Relaxed point defects in HfSiO4 (Cmcm)

Each is one defect in a periodic cell, named by the atoms that it adds and removes. Nearby atoms may have rearranged, and its site needn't be the most stable one. Unless it was free, the lattice is the bulk crystal's, which may come from another functional.

One interstitial Na atom (Hf16NaO64Si16, charge -1), loosely relaxed in r2SCAN:
97
Lattice="10.881 0 0 5.4405 -8.0662 -6.6593 5.4405 8.0662 -6.6593" pbc="T T T"
Si 13.593 -1.153 -11.678
Si 19.037 -1.214 -11.677
O 17.67 -0.269 -11.68
O 20.402 -0.266 -11.679
O 12.216 -0.23 -11.678
O 14.969 -0.227 -11.683
O 19.039 -2.101 -10.344
O 13.595 -2.041 -10.346
O 10.859 1.962 -10.321
O 16.33 1.967 -10.326
Hf 13.606 -3.998 -9.979
Hf 10.855 -0.017 -10.002
Hf 16.334 -0.014 -10.008
Hf 13.608 3.937 -9.98
O 8.158 2.129 -9.933
O 10.857 -1.991 -9.671
O 16.34 -1.989 -9.682
O 13.59 1.989 -9.696
Si 8.152 1.308 -8.596
O 17.689 0.318 -8.452
O 12.229 0.198 -8.365
O 14.943 0.186 -8.381
O 9.488 0.305 -8.439
Si 13.588 1.13 -8.356
O 6.828 -3.804 -8.321
O 9.496 -3.806 -8.312
O 12.256 -3.75 -8.305
O 14.954 -3.747 -8.302
Si 10.858 -2.852 -8.325
Si 16.352 -2.847 -8.334
O 12.234 4.21 -8.316
O 14.969 4.209 -8.313
O 9.504 4.302 -8.348
O 17.697 4.304 -8.346
Si 10.9 5.208 -8.331
Si 16.301 5.21 -8.331
O 8.158 2.159 -7.227
O 8.155 -6.041 -6.962
O 13.6 -5.956 -6.977
O 10.807 -1.947 -7.003
O 16.414 -1.933 -7.017
O 13.612 1.999 -7.014
O 10.902 6.093 -6.998
O 16.296 6.095 -6.998
Hf 13.603 -3.998 -6.65
Na 8.121 -0.022 -6.675
Hf 11.018 0.003 -6.659
Hf 16.122 0.001 -6.663
Hf 13.598 3.999 -6.671
Hf 8.162 4.077 -6.675
Hf 8.156 -4.082 -6.646
O 8.157 6.036 -6.36
O 5.417 -6.093 -6.322
O 10.904 -6.095 -6.327
O 13.618 -1.999 -6.307
O 5.53 1.936 -6.31
O 10.809 1.954 -6.318
O 13.601 5.956 -6.344
O 8.159 -2.169 -6.087
Si 5.419 -5.211 -4.987
Si 10.901 -5.209 -4.994
O 6.816 -4.306 -4.97
O 9.503 -4.304 -4.978
O 4.087 -4.211 -5.004
O 12.234 -4.21 -5.01
Si 13.592 -1.129 -4.966
O 12.234 -0.195 -4.956
Si 5.47 2.847 -4.992
Si 10.858 2.854 -4.992
O 14.953 3.747 -5.02
O 6.83 3.802 -5.003
O 9.497 3.808 -5.004
O 12.257 3.752 -5.012
O 6.811 -0.314 -4.875
O 9.488 -0.306 -4.888
O 4.066 -0.185 -4.945
Si 8.152 -1.307 -4.725
O 13.591 -1.985 -3.625
O 5.457 1.989 -3.644
O 10.856 1.988 -3.649
O 8.158 -2.125 -3.385
Hf 13.6 -3.932 -3.341
Hf 5.457 0.014 -3.316
Hf 10.854 0.013 -3.323
Hf 2.73 4.001 -3.342
O 5.451 -1.966 -2.999
O 10.861 -1.967 -3
O 2.719 2.043 -2.976
O 8.159 2.103 -2.977
O 4.091 0.226 -1.643
O 12.218 0.229 -1.645
O 6.79 0.269 -1.643
O 9.522 0.268 -1.643
Si 2.715 1.151 -1.646
Si 8.157 1.215 -1.645
Hf 5.435 -0.002 -0.001
Hf 10.874 0.001 -0.004

One interstitial Na atom (Hf16NaO64Si16, atomic moments summing to 0.7 μB), loosely relaxed in r2SCAN:
97
Lattice="10.881 0 0 5.4405 -8.0662 -6.6593 5.4405 8.0662 -6.6593" pbc="T T T"
Si 13.594 -1.154 -11.678
Si 19.036 -1.217 -11.676
O 17.669 -0.269 -11.68
O 20.402 -0.266 -11.679
O 12.215 -0.229 -11.678
O 14.971 -0.225 -11.681
O 19.039 -2.105 -10.343
O 13.595 -2.045 -10.347
O 10.859 1.962 -10.324
O 16.331 1.967 -10.328
Hf 13.605 -3.996 -9.978
Hf 10.852 -0.017 -10.007
Hf 16.337 -0.013 -10.011
Hf 13.608 3.937 -9.991
O 8.159 2.132 -9.935
O 10.858 -1.99 -9.674
O 16.34 -1.987 -9.683
O 13.591 1.997 -9.69
Si 8.153 1.308 -8.598
O 17.689 0.317 -8.457
O 12.227 0.195 -8.373
O 14.946 0.185 -8.385
O 9.49 0.304 -8.445
Si 13.588 1.129 -8.357
O 6.831 -3.804 -8.322
O 9.495 -3.808 -8.314
O 12.259 -3.751 -8.306
O 14.951 -3.748 -8.304
Si 10.859 -2.849 -8.326
Si 16.351 -2.844 -8.334
O 12.24 4.206 -8.316
O 14.964 4.205 -8.314
O 6.819 4.302 -8.342
O 9.503 4.3 -8.345
Si 10.903 5.207 -8.329
Si 16.299 5.209 -8.328
O 8.158 2.162 -7.231
O 8.155 -6.038 -6.963
O 13.6 -5.945 -6.983
O 10.805 -1.946 -7.004
O 16.412 -1.932 -7.017
O 13.609 1.993 -7.01
O 10.904 6.093 -6.997
O 16.293 6.095 -6.997
Hf 8.157 -4.08 -6.652
Na 8.124 -0.026 -6.678
Hf 11.029 0.003 -6.66
Hf 16.113 0.002 -6.662
Hf 13.599 3.995 -6.674
Hf 8.163 4.074 -6.668
Hf 13.604 -3.993 -6.648
O 8.157 6.032 -6.359
O 5.414 -6.093 -6.324
O 10.907 -6.095 -6.328
O 13.615 -1.993 -6.312
O 5.528 1.937 -6.31
O 10.807 1.953 -6.317
O 13.599 5.945 -6.339
O 8.158 -2.174 -6.08
Si 5.417 -5.209 -4.99
Si 10.904 -5.208 -4.996
O 6.819 -4.305 -4.973
O 9.503 -4.302 -4.98
O 12.24 -4.206 -5.009
O 14.963 -4.206 -5.003
Si 13.591 -1.127 -4.966
Si 5.469 2.846 -4.991
Si 10.859 2.851 -4.99
O 14.95 3.749 -5.018
O 6.832 3.802 -5.002
O 9.496 3.809 -5.001
O 12.26 3.752 -5.01
O 6.811 -0.313 -4.871
O 9.49 -0.305 -4.882
O 4.067 -0.183 -4.939
O 12.23 -0.193 -4.949
Si 8.152 -1.307 -4.721
O 13.591 -1.993 -3.631
O 5.457 1.988 -3.643
O 10.857 1.985 -3.647
O 8.158 -2.127 -3.382
Hf 2.72 -3.932 -3.33
Hf 5.458 0.013 -3.313
Hf 10.851 0.012 -3.319
Hf 2.73 4 -3.342
O 5.452 -1.966 -2.996
O 10.862 -1.968 -2.997
O 2.719 2.047 -2.974
O 8.159 2.107 -2.978
O 4.092 0.225 -1.644
O 12.216 0.228 -1.647
O 6.788 0.269 -1.643
O 9.522 0.268 -1.644
Si 2.714 1.152 -1.646
Si 8.156 1.218 -1.646
Hf 5.431 -0.002 -0.002
Hf 10.877 0.001 -0.003

One interstitial Na atom (Hf32NaO128Si32, charge +1), loosely relaxed in r2SCAN:
193
Lattice="-2.7203 -12.0993 -6.6593 -2.7203 -4.0331 13.3187 -13.6013 -4.0331 0" pbc="T T T"
Hf -2.731 -12.092 -6.652
O -10.88 -14.158 -6.331
Si -10.883 -13.274 -4.998
Si -5.442 -13.28 -4.996
O -12.259 -12.334 -4.996
O -9.506 -12.329 -5.005
O -6.817 -12.332 -5.001
O -4.069 -12.335 -4.994
O -10.879 -14.159 -3.664
O -8.165 -10.121 -3.665
O -2.723 -10.126 -3.661
Hf -8.165 -12.09 -3.354
Hf -16.325 -16.125 -3.33
Hf -13.603 -12.098 -3.332
Hf -5.446 -8.053 -3.319
O -13.602 -14.065 -2.998
O -8.164 -14.06 -3.028
O -10.893 -10.019 -3.003
O -5.436 -10.021 -3.003
O -2.721 -6.038 -3.001
O -14.981 -15.888 -1.661
O -12.233 -15.897 -1.668
Si -13.606 -14.947 -1.665
O -14.944 -11.874 -1.656
O -12.26 -11.854 -1.662
O -4.067 -11.851 -1.663
O -9.506 -11.826 -1.675
O -6.821 -11.829 -1.676
Si -10.896 -10.898 -1.668
Si -5.433 -10.9 -1.669
O -12.234 -7.819 -1.667
O -9.546 -7.817 -1.662
O -6.788 -7.818 -1.659
O -4.1 -7.835 -1.654
Si -13.616 -6.89 -1.668
Si -8.167 -6.88 -1.662
Si -2.72 -6.905 -1.656
O -1.38 -3.809 -1.663
O -8.163 -13.983 -0.393
O -13.583 -14.069 -0.327
O -10.879 -10.021 -0.329
O -5.455 -10.029 -0.326
O -13.614 -5.99 -0.344
O -8.166 -5.993 -0.33
O -2.721 -6.006 -0.332
Hf -8.161 -11.981 -0.053
Hf -16.32 -16.12 -0.004
Hf -13.607 -12.094 -0.001
Hf -5.439 -8.054 0.003
Hf -10.898 -8.047 -0.003
Hf -8.165 -4.026 -0.005
Hf -2.726 -4.035 -0.002
O -16.323 -14.156 0.333
O -13.603 -10.13 0.337
O -8.168 -10.055 0.338
O -10.893 -6.081 0.33
O -5.439 -6.089 0.331
O -2.723 -2.068 0.332
O -10.833 -14.181 0.351
O -5.494 -14.178 0.352
Si -13.615 -17.307 1.664
O -14.984 -16.361 1.663
O -12.235 -16.365 1.663
Na -8.177 -14.573 1.662
Si -16.323 -13.272 1.668
Si -10.886 -13.263 1.664
Si -5.442 -13.26 1.665
O -9.479 -12.351 1.663
O -14.946 -12.333 1.667
O -12.254 -12.335 1.668
O -6.851 -12.349 1.665
O -4.074 -12.333 1.665
Si -13.606 -9.24 1.667
Si -8.17 -9.161 1.668
O -14.987 -8.305 1.668
O -12.236 -8.29 1.666
O -9.553 -8.252 1.667
O -6.782 -8.256 1.67
O -4.096 -8.296 1.668
Si -10.886 -5.196 1.664
Si -5.445 -5.206 1.666
O -12.265 -4.259 1.662
O -9.507 -4.26 1.665
O -6.82 -4.266 1.663
O -4.068 -4.266 1.665
O -16.323 -14.16 2.999
O -10.832 -14.182 2.976
O -5.493 -14.178 2.977
O -13.605 -10.127 3
O -8.168 -10.057 2.996
O -10.89 -6.079 3
O -5.439 -6.09 3.001
O -2.726 -2.063 2.998
Hf -16.314 -16.126 3.333
Hf -10.93 -16.146 3.345
Hf -13.613 -12.091 3.335
Hf -5.433 -8.056 3.334
Hf -10.9 -8.045 3.334
Hf -8.158 -4.028 3.318
Hf -2.732 -4.03 3.322
Hf -8.169 -11.984 3.38
O -16.342 -18.099 3.656
O -13.584 -14.065 3.658
O -8.165 -13.986 3.719
O -10.881 -10.02 3.661
O -5.452 -10.034 3.661
O -13.609 -5.993 3.666
O -8.157 -5.991 3.671
O -2.729 -5.994 3.675
O -14.978 -15.889 4.992
O -12.233 -15.895 4.994
O -9.541 -15.873 4.978
O -6.791 -15.875 4.982
Si -13.607 -14.944 4.996
Si -8.166 -14.933 5.017
O -14.95 -11.86 4.995
O -12.262 -11.852 4.995
O -4.064 -11.868 4.986
O -9.508 -11.827 5.006
O -6.824 -11.843 4.997
Si -10.897 -10.898 4.999
Si -5.432 -10.924 4.991
O -14.981 -7.827 4.995
O -12.233 -7.815 5.001
O -9.543 -7.818 4.993
O -6.786 -7.838 4.994
O -4.097 -7.84 4.997
Si -13.609 -6.875 4.999
Si -8.158 -6.892 4.994
Si -2.728 -6.892 5
O -6.821 -3.773 5.005
O -4.071 -3.776 5.005
Si -5.446 -2.833 4.969
O -16.325 -18.097 6.326
O -13.603 -14.059 6.327
O -5.434 -10.064 6.338
O -10.896 -10.019 6.334
O -13.627 -5.994 6.334
O -8.156 -6.006 6.331
O -2.73 -6.006 6.335
O -8.166 -14.063 6.356
Hf -8.208 -4.046 6.639
Hf -2.689 -4.043 6.642
Hf -16.324 -16.132 6.663
Hf -10.875 -16.126 6.657
Hf -13.606 -12.093 6.664
Hf -8.163 -12.093 6.686
Hf -10.882 -8.054 6.662
Hf -5.444 -8.103 6.66
O -16.319 -14.164 6.99
O -10.883 -14.158 6.993
O -5.448 -14.158 6.993
O -13.61 -10.121 6.989
O -8.167 -10.123 6.992
O -10.885 -6.081 6.984
O -5.442 -6.132 6.977
O -17.666 -16.367 8.325
Si -16.318 -13.279 8.324
Si -10.886 -13.266 8.323
Si -5.444 -13.271 8.326
O -14.948 -12.329 8.325
O -12.261 -12.325 8.323
O -9.51 -12.324 8.328
O -6.819 -12.326 8.332
Si -13.598 -9.237 8.322
Si -8.17 -9.236 8.326
O -14.982 -8.299 8.323
O -12.229 -8.29 8.323
O -9.542 -8.291 8.326
O -6.784 -8.313 8.326
O -4.102 -8.319 8.325
Si -5.446 -5.293 8.325
O -6.797 -4.294 8.323
O -4.098 -4.288 8.325
O -16.322 -14.164 9.658
O -13.61 -10.115 9.659
O -8.167 -10.121 9.66
O -10.885 -6.087 9.659
O -5.443 -6.138 9.67
Hf -13.604 -12.086 9.988
Hf -10.885 -8.061 9.99
Hf -5.442 -8.109 9.994
Hf -2.685 -4.043 10.008
O -16.336 -10.037 10.315
O -10.887 -10.027 10.323
O -8.156 -6.006 10.316
O -12.229 -7.821 11.65
O -14.979 -7.827 11.655
O -9.539 -7.824 11.652
O -6.789 -7.844 11.653
Si -13.602 -6.88 11.652
Si -8.157 -6.894 11.651
O -8.155 -5.99 12.973
